Relaxed structures from a DFT study of these cases:
- Al (Fm-3m)
- pseudomorphic Al on bare TiC(100)

They can include metastable forms and reference structures, such as a clean host or a free molecule. Learned potentials proposed many of the starting structures, and made any amorphous part.

Whole layers (AlC4Ti4), relaxed in r2SCAN+rVV10 with the first 4 atoms held:
9
Lattice="2.5421 -1.6947 0 1.6947 2.5421 0 0 0 28.5" pbc="T T F"
Ti 0 0 2
C 2.118 0.424 2
C 0 0 4.16
Ti 2.118 0.424 4.16
Ti 0 0 6.296
C 2.118 0.424 6.333
Ti 2.118 0.424 8.392
C 0 0 8.492
Al 0 0 10.513

Whole layers (AlC4Ti4), relaxed in r2SCAN+rVV10 with the first 4 atoms held:
9
Lattice="2.5421 -1.6947 0 1.6947 2.5421 0 0 0 28.5" pbc="T T F"
Ti 0 0 2
C 2.118 0.424 2
C 0 0 4.16
Ti 2.118 0.424 4.16
Ti 0 0 6.287
C 2.118 0.424 6.326
Ti 2.118 0.424 8.396
C 0 0 8.518
Al 2.118 0.424 11.327

Whole layers (AlC4Ti4), relaxed in r2SCAN+rVV10 with the first 4 atoms held:
9
Lattice="2.5421 -1.6947 0 1.6947 2.5421 0 0 0 28.5" pbc="T T F"
Ti 0 0 2
C 2.118 0.424 2
C 0 0 4.16
Ti 2.118 0.424 4.16
Ti 0 0 6.268
C 2.119 0.424 6.324
Ti 2.118 0.424 8.36
C 1.694 2.542 8.733
Al 2.965 1.694 10.528

Whole layers (AlC4Ti4), relaxed in PBEsol with the first 4 atoms held:
9
Lattice="2.5421 -1.6947 0 1.6947 2.5421 0 0 0 28.5" pbc="T T F"
Ti 0 0 2
C 2.118 0.424 2
C 0 0 4.16
Ti 2.118 0.424 4.16
Ti 0 0 6.277
C 2.118 0.424 6.309
Ti 2.118 0.424 8.355
C 0 0 8.45
Al 0 0 10.473

Whole layers (AlC4Ti4), relaxed in rev-vdW-DF2 with the first 4 atoms held:
9
Lattice="2.5421 -1.6947 0 1.6947 2.5421 0 0 0 28.5" pbc="T T F"
Ti 0 0 2
C 2.118 0.424 2
C 0 0 4.16
Ti 2.118 0.424 4.16
Ti 0 0 6.293
C 2.118 0.424 6.328
Ti 2.118 0.424 8.385
C 0 0 8.495
Al 0 0 10.535

Whole layers (AlC4Ti4), relaxed in RPBE with the first 4 atoms held:
9
Lattice="2.5421 -1.6947 0 1.6947 2.5421 0 0 0 28.5" pbc="T T F"
Ti 0 0 2
C 2.118 0.424 2
C 0 0 4.16
Ti 2.118 0.424 4.16
Ti 0 0 6.323
C 2.118 0.424 6.362
Ti 2.118 0.424 8.446
C 0 0 8.561
Al 0 0 10.623

Whole layers (Al2C4Ti4), relaxed in r2SCAN+rVV10 with the first 4 atoms held:
10
Lattice="2.5421 -1.6947 0 1.6947 2.5421 0 0 0 28.5" pbc="T T F"
Ti 0 0 2
C 2.118 0.424 2
C 0 0 4.16
Ti 2.118 0.424 4.16
Ti 0.001 0.001 6.291
C 2.119 0.424 6.332
Ti 2.119 0.425 8.386
C 2.542 -1.694 8.505
Al 0 0.001 10.493
Al 2.119 0.424 12.245

Whole layers (Al2C4Ti4), relaxed in r2SCAN+rVV10 with the first 4 atoms held:
10
Lattice="2.5421 -1.6947 0 1.6947 2.5421 0 0 0 28.5" pbc="T T F"
Ti 0 0 2
C 2.118 0.424 2
C 0 0 4.16
Ti 2.118 0.424 4.16
Ti 0 0 6.29
C 2.118 0.424 6.326
Ti 2.118 0.424 8.405
C 0 0 8.522
Al 2.118 0.424 11.296
Al 0 0 13.076

Whole layers (Al2C4Ti4), relaxed in PBEsol with the first 4 atoms held:
10
Lattice="2.5421 -1.6947 0 1.6947 2.5421 0 0 0 28.5" pbc="T T F"
Ti 0 0 2
C 2.118 0.424 2
C 0 0 4.16
Ti 2.118 0.424 4.16
Ti 0 0 6.273
C 2.118 0.424 6.308
Ti 2.118 0.424 8.349
C 0 0 8.461
Al 0 0 10.451
Al 2.118 0.424 12.225

Whole layers (Al2C4Ti4), relaxed in rev-vdW-DF2 with the first 4 atoms held:
10
Lattice="2.5421 -1.6947 0 1.6947 2.5421 0 0 0 28.5" pbc="T T F"
Ti 0 0 2
C 2.118 0.424 2
C 0 0 4.16
Ti 2.118 0.424 4.16
Ti 0 0 6.291
C 2.118 0.424 6.329
Ti 2.118 0.424 8.382
C 0 0 8.504
Al 0 0 10.501
Al 2.118 0.424 12.306

Whole layers (Al2C4Ti4), relaxed in RPBE with the first 4 atoms held:
10
Lattice="2.5421 -1.6947 0 1.6947 2.5421 0 0 0 28.5" pbc="T T F"
Ti 0 0 2
C 2.118 0.424 2
C 0 0 4.16
Ti 2.118 0.424 4.16
Ti 0 0 6.319
C 2.118 0.424 6.363
Ti 2.118 0.424 8.441
C 0 0 8.572
Al 0 0 10.589
Al 2.118 0.424 12.411

Whole layers (Al3C4Ti4), relaxed in r2SCAN+rVV10 with the first 4 atoms held:
11
Lattice="2.5421 -1.6947 0 1.6947 2.5421 0 0 0 28.5" pbc="T T F"
Ti 0 0 2
C 2.118 0.424 2
C 0 0 4.16
Ti 2.118 0.424 4.16
Ti 0 0 6.284
C 2.118 0.424 6.333
Ti 2.118 0.424 8.378
C 0 0 8.511
Al 0 0 10.495
Al 2.118 0.424 12.185
Al 0 0 13.979

Whole layers (Al3C4Ti4), relaxed in r2SCAN+rVV10 with the first 4 atoms held:
11
Lattice="2.5421 -1.6947 0 1.6947 2.5421 0 0 0 28.5" pbc="T T F"
Ti 0 0 2
C 2.118 0.424 2
C 0 0 4.16
Ti 2.118 0.424 4.16
C 2.118 0.423 6.328
Ti 1.695 2.542 6.275
Ti 2.118 0.423 8.362
C 1.695 2.542 8.691
Al 1.271 -0.848 10.569
Al 0.848 1.271 12.369
Al 1.271 -0.847 14.183

Whole layers (Al3C4Ti4), relaxed in PBEsol with the first 4 atoms held:
11
Lattice="2.5421 -1.6947 0 1.6947 2.5421 0 0 0 28.5" pbc="T T F"
Ti 0 0 2
C 2.118 0.424 2
C 0 0 4.16
Ti 2.118 0.424 4.16
Ti 0 0 6.267
C 2.118 0.424 6.308
Ti 2.118 0.424 8.342
C 0 0 8.467
Al 0 0 10.457
Al 2.118 0.424 12.178
Al 0 0 14.009

Whole layers (Al3C4Ti4), relaxed in rev-vdW-DF2 with the first 4 atoms held:
11
Lattice="2.5421 -1.6947 0 1.6947 2.5421 0 0 0 28.5" pbc="T T F"
Ti 0 0 2
C 2.118 0.424 2
C 0 0 4.16
Ti 2.118 0.424 4.16
Ti 0 0 6.285
C 2.118 0.424 6.329
Ti 2.118 0.424 8.374
C 0 0 8.515
Al 0 0 10.512
Al 2.118 0.424 12.249
Al 0 0 14.139

Whole layers (Al3C4Ti4), relaxed in RPBE with the first 4 atoms held:
11
Lattice="2.5421 -1.6947 0 1.6947 2.5421 0 0 0 28.5" pbc="T T F"
Ti 0 0 2
C 2.118 0.424 2
C 0 0 4.16
Ti 2.118 0.424 4.16
Ti 0 0 6.311
C 2.118 0.424 6.363
Ti 2.118 0.424 8.433
C 0 0 8.586
Al 0 0 10.608
Al 2.118 0.424 12.389
Al 0 0 14.298
